Relaxed surfaces of MoBi23As8Te24 (P1)

Miller indices refer to the conventional cell with roughly a = 9.7 Å, b = 17.2 Å, c = 13.1 Å, alpha = 70.7°, beta = 82.7°, gamma = 63.8°. A slab's termination, or an adsorbate's site, needn't be the most stable one. Unless it was free, the lattice is the bulk crystal's, which may come from another functional.

A (101) slab (16 As, 46 Bi, 2 Mo and 48 Te atoms, net moment 4.2 μB), relaxed in r2SCAN+rVV10 with the first 41 atoms held:
112
Lattice="15.2129 0 0 0.1891 17.3046 0 0 0 28.7378" pbc="T T F"
Bi 5.725 9.759 12.192
Bi 5.756 14.095 12.191
Bi 5.625 1.149 12.262
Bi 9.834 3.293 12.276
Bi 5.642 5.457 12.294
Bi 9.906 7.65 12.325
Bi 9.944 11.977 12.328
Bi 9.939 16.345 12.283
Bi 13.455 1.079 12.538
Bi 13.588 9.716 12.535
Bi 13.616 14.071 12.526
Bi 2.096 3.257 12.563
Bi 13.541 5.37 12.554
Bi 2.161 7.551 12.585
Bi 2.191 11.893 12.576
Bi 2.205 16.253 12.558
Te 8.339 5.374 14.118
Te 8.369 9.695 14.135
As 4.614 11.858 14.143
Te 8.41 14.045 14.107
As 4.617 16.225 14.148
Te 8.295 1.075 14.153
Te 12.064 3.241 14.239
Te 12.124 7.558 14.244
Te 12.161 11.889 14.235
Te 12.179 16.223 14.209
As 4.364 3.393 14.314
As 4.415 7.23 14.328
Te 0.536 1.094 14.354
Te 0.726 5.426 14.423
Te 0.697 9.718 14.361
Te 0.728 14.059 14.351
Bi 3.571 1.114 15.811
Mo 3.371 5.353 15.841
Bi 3.693 9.731 15.825
Bi 3.718 14.07 15.815
Bi 7.127 3.391 16.021
Bi 7.221 7.625 16.01
Bi 7.335 11.993 16.023
Bi 7.358 16.331 16.031
Te 2.06 7.375 17.446
As 10.02 3.084 7.097
As 9.717 16.676 7.406
Bi 12.345 16.878 8.634
Mo 9.311 1.407 8.703
Bi 12.323 2.726 8.718
Bi 8.91 5.063 8.706
Bi 8.899 14.418 8.833
Bi 8.632 9.694 8.97
Bi 12.134 7.522 9.105
Bi 12.177 11.98 9.097
Te 7.247 2.843 9.756
Te 7.076 7.578 10.328
Te 7.06 11.77 10.316
Te 7.039 16.166 10.331
Te 14.653 7.513 10.402
Te 14.698 11.855 10.386
As 11.046 5.325 10.484
As 10.966 9.725 10.467
Te 3.209 1.092 10.632
As 10.923 1.107 10.576
Te 3.21 5.367 10.605
Te 3.219 9.691 10.615
Te 3.258 14.035 10.608
As 11.038 14.041 10.561
Te 14.832 16.198 10.608
Te 14.777 3.241 10.673
As 5.519 5.454 17.226
As 5.832 1.107 17.449
Te 13.444 1.093 17.443
Te 2.08 3.447 17.435
Te 9.996 11.75 17.431
Te 9.636 3.274 17.504
Te 9.812 7.484 17.458
As 5.963 9.747 17.453
Te 2.028 11.732 17.493
As 6.018 14.027 17.487
Te 2.165 16.177 17.473
Te 9.874 16.201 17.48
Te 13.431 5.533 17.567
Te 13.644 13.9 17.629
Te 14.702 8.587 19.241
Bi 12.411 3.209 19.397
Bi 0.571 5.203 19.412
Bi 4.54 7.475 19.39
Bi 12.117 12.033 19.448
Bi 12.617 16.318 19.424
Bi 8.574 1.094 19.506
Bi 0.517 1.152 19.544
Bi 4.599 3.311 19.529
Bi 4.805 12.04 19.467
Bi 8.621 14.133 19.472
Bi 0.838 14.442 19.48
Bi 4.801 16.338 19.528
Bi 8.426 5.333 19.595
Bi 8.437 9.68 19.554
Bi 11.837 7.503 19.686
Bi 0.996 10.858 20.127
As 14.658 3.224 21.048
As 14.872 16.373 21.078
Te 3.339 1.135 21.169
Te 10.96 1.077 21.224
Te 7.106 3.192 21.248
Te 3.358 5.409 21.189
Te 7.012 7.594 21.202
Te 3.467 9.751 21.168
Te 7.203 11.912 21.185
Te 3.566 14.137 21.184
Te 11.035 14.056 21.222
Te 7.318 16.199 21.2
Te 10.795 5.283 21.345
Te 10.73 9.725 21.373

A (101) slab (16 As, 46 Bi, 2 Mo and 48 Te atoms, net moment 5.3 μB), relaxed in r2SCAN+rVV10 with the first 40 atoms held:
112
Lattice="15.2129 0 0 0.1891 17.3046 0 0 0 28.4602" pbc="T T F"
Te 8.339 5.374 12.423
Te 8.369 9.695 12.439
As 4.614 11.858 12.448
Te 8.41 14.045 12.412
Te 8.295 1.075 12.458
Te 12.064 3.241 12.544
Te 12.124 7.558 12.549
Te 12.161 11.889 12.54
As 4.617 16.225 12.453
Te 12.179 16.223 12.514
As 4.364 3.393 12.619
As 4.415 7.23 12.633
Te 0.536 1.094 12.659
Te 0.726 5.426 12.728
Te 0.697 9.718 12.666
Te 0.728 14.059 12.656
Bi 3.571 1.114 14.116
Mo 3.371 5.353 14.146
Bi 3.693 9.731 14.13
Bi 3.718 14.07 14.12
Bi 7.127 3.391 14.326
Bi 7.221 7.625 14.314
Bi 7.335 11.993 14.328
Bi 7.358 16.331 14.336
As 5.472 5.378 15.706
Te 1.856 3.364 15.798
Te 2.06 7.375 15.751
Te 1.95 11.821 15.831
Te 1.944 16.188 15.83
As 5.763 1.057 15.921
Te 13.283 1.069 15.941
Te 9.61 3.204 15.869
Te 9.689 7.528 15.884
As 5.901 9.702 15.941
Te 13.407 9.697 15.937
Te 9.77 11.834 15.902
As 5.921 14.032 15.922
Te 13.442 14.028 15.943
Te 9.804 16.164 15.886
Te 13.362 5.408 15.951
Bi 12.052 3.209 7.59
Bi 12.103 7.564 7.59
Bi 12.141 11.86 7.595
Bi 12.172 16.184 7.594
Te 7.047 3.215 8.729
Te 14.644 3.167 8.739
Te 7.089 7.511 8.741
Te 7.105 11.843 8.735
Te 7.132 16.231 8.727
Te 14.693 7.522 8.753
Te 14.742 11.84 8.767
Te 14.775 16.161 8.762
As 10.843 1.033 8.934
Te 3.085 1.076 8.922
Te 3.14 5.373 8.907
Te 3.188 9.701 8.908
Te 3.209 14.045 8.918
As 10.994 5.366 9.034
As 10.986 9.69 8.983
As 11.012 14.002 8.975
Bi 5.675 1.085 10.301
Bi 5.71 5.385 10.33
Bi 5.769 9.715 10.281
Bi 5.799 14.057 10.277
Bi 9.64 3.261 10.746
Bi 9.787 16.286 10.748
Bi 13.293 1.06 10.752
Bi 13.311 5.378 10.769
Bi 9.692 7.621 10.753
Bi 13.422 9.703 10.777
Bi 9.756 11.927 10.774
Bi 13.436 14.034 10.752
Bi 2.089 3.249 10.939
Bi 2.149 7.548 10.945
Bi 2.168 11.875 10.936
Bi 2.192 16.239 10.936
Bi 0.758 1.098 17.541
Bi 8.094 5.363 17.613
Bi 1.157 9.638 17.628
Bi 8.142 1.091 17.67
Bi 12.244 3.224 17.743
Bi 0.72 5.55 17.708
Bi 0.824 13.921 17.669
Bi 8.28 14.112 17.686
Bi 4.435 3.333 17.846
Bi 12.072 7.333 17.753
Bi 12.127 12.172 17.771
Bi 12.433 16.272 17.769
Bi 4.687 7.585 17.855
Bi 8.56 9.719 17.913
Bi 4.736 11.95 17.874
Bi 4.602 16.266 17.868
Mo 13.598 9.777 18.666
As 14.52 3.263 19.446
As 14.733 16.217 19.442
Te 3.162 1.104 19.518
Te 6.967 3.244 19.492
As 14.602 7.586 19.473
As 14.746 11.848 19.486
Te 3.345 14.03 19.529
Te 7.112 16.226 19.519
Te 3.255 5.453 19.562
Te 7.113 7.516 19.563
Te 3.385 9.718 19.575
Te 7.15 11.907 19.581
Te 10.646 5.401 19.744
Te 10.779 1.073 19.782
Te 11.075 9.728 19.817
Te 10.857 14.067 19.822
Bi 13.371 5.44 20.811
Bi 13.586 14.054 20.831
Bi 13.438 1.096 20.874

A (001) slab (8 As, 23 Bi, 1 Mo and 24 Te atoms, net moment 3 μB), relaxed in r2SCAN+rVV10 with the first 16 atoms held:
56
Lattice="9.6499 0 0 1.9976 15.5218 0 0 0 27.0087" pbc="T T F"
As 3.449 15.118 13.121
As 9.171 3.458 13.521
Te 3.408 5.399 13.504
As 7.249 7.338 13.535
Te 1.501 9.309 13.525
Te 9.219 13.175 13.53
Te 5.344 1.521 13.552
As 5.334 11.221 13.568
Bi 8.347 0.434 13.675
Bi 2.317 2.278 13.659
Bi 10.04 6.198 13.728
Bi 8.119 10.076 13.734
Bi 2.535 12.14 13.708
Bi 6.17 13.973 13.685
Bi 6.378 4.328 13.754
Bi 4.442 8.209 13.769
Te 3.302 5.293 7.261
Te 7.284 7.281 7.284
Te 1.338 9.274 7.29
Te 9.086 13.188 7.263
Te 5.142 1.352 7.357
Bi 4.221 8.261 7.439
Te 5.39 11.251 7.381
Bi 6.101 4.217 7.523
Bi 2.42 12.327 7.513
Bi 8.183 0.525 7.609
Te 3.517 15.163 7.675
Bi 8.841 3.186 9.696
Bi 6.994 7.124 10.084
As 4.278 8.224 10.244
Bi 1.397 9.118 10.219
Bi 5.072 11.022 10.199
Bi 9.221 13.061 10.234
Bi 5.218 1.436 10.311
As 6.266 4.29 10.291
Bi 3.29 5.265 10.292
As 2.411 12.525 10.303
As 8.368 0.495 10.356
Te 2.301 2.332 10.377
Te 10.096 6.267 10.426
Mo 3.236 15.045 10.433
Te 8.146 10.243 10.464
Te 5.97 14.134 10.644
Bi 9.267 3.468 16.367
Bi 7.308 7.311 16.382
Bi 5.419 11.208 16.431
Bi 3.479 15.093 16.535
Te 8.253 0.457 16.598
Te 2.534 2.496 16.593
Te 6.203 4.361 16.606
Te 4.288 8.281 16.624
Te 2.391 12.174 16.552
Te 10.246 6.401 16.66
Te 8.325 10.23 16.68
Te 6.683 14.076 16.955
Te 4.885 14.334 19.009

A (100) slab (16 As, 46 Bi, 2 Mo and 48 Te atoms, net moment 3.9 μB), relaxed in r2SCAN+rVV10 with the first 56 atoms held:
112
Lattice="13.1198 0 0 5.8477 16.2877 0 0 0 31.8809" pbc="T T F"
Bi 15.125 9.583 11.649
Bi 12.178 1.464 11.674
Bi 13.667 5.489 11.665
Bi 16.578 13.69 11.653
Te 3.432 4.541 11.838
Te 4.79 8.614 11.831
Te 6.239 12.706 11.831
Te 1.82 0.515 11.863
Bi 9.952 4.574 13.531
Bi 8.489 0.579 13.559
Te 6.73 5.443 13.577
Bi 11.469 8.659 13.558
Bi 12.926 12.733 13.566
Te 5.275 1.702 13.707
Te 8.152 9.655 13.734
Te 9.585 13.78 13.763
Te 12.719 3.551 13.877
Te 14.191 7.609 13.874
Te 15.642 11.691 13.872
Te 17.07 15.783 13.868
Bi 8.842 11.794 15.84
Bi 10.293 15.88 15.848
Te 9.028 2.531 15.937
Bi 5.965 3.678 15.901
Te 10.46 6.584 15.91
Bi 7.414 7.735 15.944
Te 4.588 8.634 15.944
Te 11.916 10.653 15.933
Te 13.367 14.754 15.915
Te 1.651 0.52 15.964
Te 3.148 4.594 15.955
Te 6.045 12.712 15.956
Te 12.579 3.533 18.007
Te 14.073 7.592 18.002
Te 15.564 11.632 17.997
Te 17.009 15.714 17.992
Bi 8.484 0.536 18.109
As 5.309 1.532 18.12
Bi 11.345 8.645 18.116
Bi 12.88 12.737 18.089
As 9.713 13.699 18.09
Bi 2.591 2.509 18.184
Bi 9.883 4.671 18.152
Bi 4.076 6.555 18.17
Bi 5.552 10.588 18.176
Bi 7.001 14.681 18.18
As 6.822 5.74 18.32
As 8.133 9.347 18.326
Bi 6.255 3.513 19.989
Bi 9.196 11.613 19.983
Bi 10.64 15.705 19.988
As 8.908 2.526 20.225
As 9.99 6.725 20.241
Mo 7.512 7.563 20.153
As 11.874 10.647 20.217
As 13.306 14.733 20.217
Te 6.533 12.606 7.189
Te 2.202 0.377 7.316
Te 3.7 4.406 7.273
Te 5.123 8.527 7.281
Bi 6.198 3.437 8.136
Bi 5.824 10.643 9.23
Bi 7.165 14.591 9.242
Te 12.614 3.57 9.334
Te 14.231 7.567 9.317
As 8.475 9.665 9.309
Te 15.696 11.653 9.323
As 9.814 13.667 9.278
Te 16.97 15.843 9.345
Bi 4.318 6.764 9.426
Bi 2.602 2.273 9.471
Bi 13.006 12.58 9.509
Bi 8.434 0.501 9.632
Bi 11.558 8.614 9.553
Bi 9.884 4.497 9.65
As 6.803 5.48 9.946
As 5.295 1.667 10.084
Bi 9.229 11.651 11.109
Bi 7.95 7.858 11.312
Bi 10.61 15.355 11.296
As 8.517 2.691 11.433
Mo 6.021 3.655 11.431
As 10.61 6.616 11.388
As 12.007 10.676 11.384
As 13.395 14.652 11.363
Bi 11.977 1.491 20.247
Bi 13.436 5.598 20.344
Bi 16.331 13.603 20.324
Te 4.7 8.621 20.45
Bi 14.894 9.633 20.368
Te 1.639 0.488 20.492
Te 3.088 4.599 20.524
Te 6.053 12.689 20.471
Te 8.008 9.498 22.161
Te 9.605 13.695 22.177
Bi 8.392 0.446 22.311
Bi 9.749 4.625 22.34
Te 6.612 5.845 22.314
Te 4.809 1.67 22.497
Te 12.491 3.553 22.513
Te 14.051 7.632 22.542
Bi 11.278 8.769 22.465
Te 15.476 11.679 22.521
Bi 12.513 12.64 22.531
Te 16.932 15.749 22.509
Bi 7.72 7.609 24.331
Te 8.838 2.446 24.569
Te 10.4 6.576 24.568
Te 11.645 10.707 24.577
Te 13.291 14.76 24.584
Bi 10.786 16.125 24.746
Bi 6.02 2.793 24.875

A (110) slab (16 As, 46 Bi, 2 Mo and 48 Te atoms, net moment 4.2 μB), relaxed in r2SCAN+rVV10 with the first 70 atoms held:
112
Lattice="13.1198 0 0 4.5589 14.9711 0 0 0 35.0868" pbc="T T F"
Bi 12.379 5.52 11.914
Bi 10.303 9.401 11.931
Bi 7.715 13.261 11.919
As 9.296 6.466 12.459
As 7.135 10.185 12.487
Te 4.922 13.951 12.55
Te 11.431 2.659 12.599
Bi 6.619 7.389 12.827
Bi 8.663 3.694 12.908
Bi 4.424 10.935 13.129
Te 5.441 4.377 13.448
Te 14.431 11.887 13.573
Te 7.74 0.636 13.69
Te 3.501 7.974 13.855
Bi 4.676 1.594 14.324
Bi 13.836 8.87 14.268
Bi 11.754 12.725 14.31
As 10.728 9.8 14.822
Te 1.859 2.31 14.897
Te 12.902 5.973 14.942
As 8.579 13.531 14.894
Bi 8.063 10.726 15.196
Bi 10.18 7.012 15.291
Bi 5.861 14.291 15.511
Te 11.29 0.258 15.958
Te 9.171 3.96 16.011
Te 6.863 7.723 16.01
Te 4.95 11.313 16.221
Bi 15.289 12.219 16.644
Bi 8.594 1.102 16.735
Bi 6.126 4.879 16.705
Te 3.299 5.613 17.224
As 12.178 13.125 17.186
Te 14.353 9.305 17.3
As 5.533 1.878 17.49
Bi 9.526 14.067 17.564
Bi 11.637 10.332 17.653
Bi 2.787 2.63 17.838
Te 12.784 3.573 18.301
Te 10.627 7.266 18.382
Te 8.296 11.072 18.419
Te 6.378 14.638 18.615
Bi 12.178 0.55 19.009
Bi 10.057 4.367 19.002
Bi 7.553 8.252 18.966
As 8.701 1.571 19.626
As 6.844 4.818 19.58
Te 4.756 8.934 19.591
Te 15.781 12.646 19.662
Mo 6.224 2.306 20.039
Bi 13.048 13.71 20.037
Bi 4.264 5.917 20.175
Te 14.275 6.872 20.632
Te 12.078 10.624 20.738
Te 9.834 14.54 20.806
Te 3.432 2.966 20.923
Bi 13.667 3.84 21.328
Bi 11.591 7.721 21.345
Bi 9.004 11.581 21.334
As 10.585 4.786 21.874
As 8.424 8.505 21.902
Te 12.719 0.979 22.014
Te 6.21 12.271 21.965
Bi 7.908 5.709 22.242
Bi 9.952 2.014 22.323
Bi 5.713 9.255 22.544
Te 6.73 2.697 22.862
Te 15.72 10.207 22.988
Te 13.587 13.927 23.105
Te 4.79 6.294 23.27
Te 2.705 6.808 7.676
Bi 5.135 5.296 7.789
As 4.185 2.82 8.624
Bi 1.569 3.767 8.773
Te 11.452 5.203 8.878
Te 7.267 12.714 9.011
Te 0.531 1.06 9.194
Bi 11.009 2.003 9.745
Bi 8.791 5.734 9.729
Bi 6.576 10.069 9.66
Te 3.748 10.45 10.046
As 7.543 3.253 10.204
Te 14.552 14.229 10.198
As 5.567 6.409 10.346
Mo 5.167 3.953 10.645
Bi 2.995 7.532 10.689
Bi 7.394 0.248 10.75
Te 12.984 8.542 11.191
Te 4.038 1.24 11.443
Te 10.779 12.291 11.36
Te 2.054 4.528 11.561
Bi 15.052 7.018 23.689
Bi 12.865 10.886 23.881
Bi 10.557 14.737 24.008
As 9.865 11.936 24.213
Te 14.273 4.19 24.313
As 12.013 8.14 24.256
Te 3.207 0.645 24.464
Bi 9.227 8.756 24.603
Bi 7.115 12.792 24.72
Bi 11.37 4.99 24.947
Te 8.371 6.005 25.184
Te 10.155 2.347 25.302
Te 6.17 9.616 25.629
Bi 3.406 10.537 25.799
Te 4.136 13.511 25.893
Bi 14.467 14.102 25.901
As 13.318 11.57 26.56
Bi 10.874 12.828 26.618
Te 2.38 7.567 26.702
Bi 12.726 8.181 27.012
Te 11.721 5.597 27.778
